Relaxed crystal structures

Na2La2TiW2O12 (R-3), no spin, relaxed in r2SCAN:
{"group": "R-3", "cell": {"a": 5.51, "c": 27.246}, "sites": [["Na", "6c", 0, 0, 0.1518], ["La", "6c", 0, 0, 0.2886], ["Ti", "3a", 0, 0, 0], ["W", "6c", 0, 0, 0.4231], ["O", "18f", 0.0141, 0.4488, 0.2961], ["O", "18f", -0.0067, 0.5785, 0.8824]]}
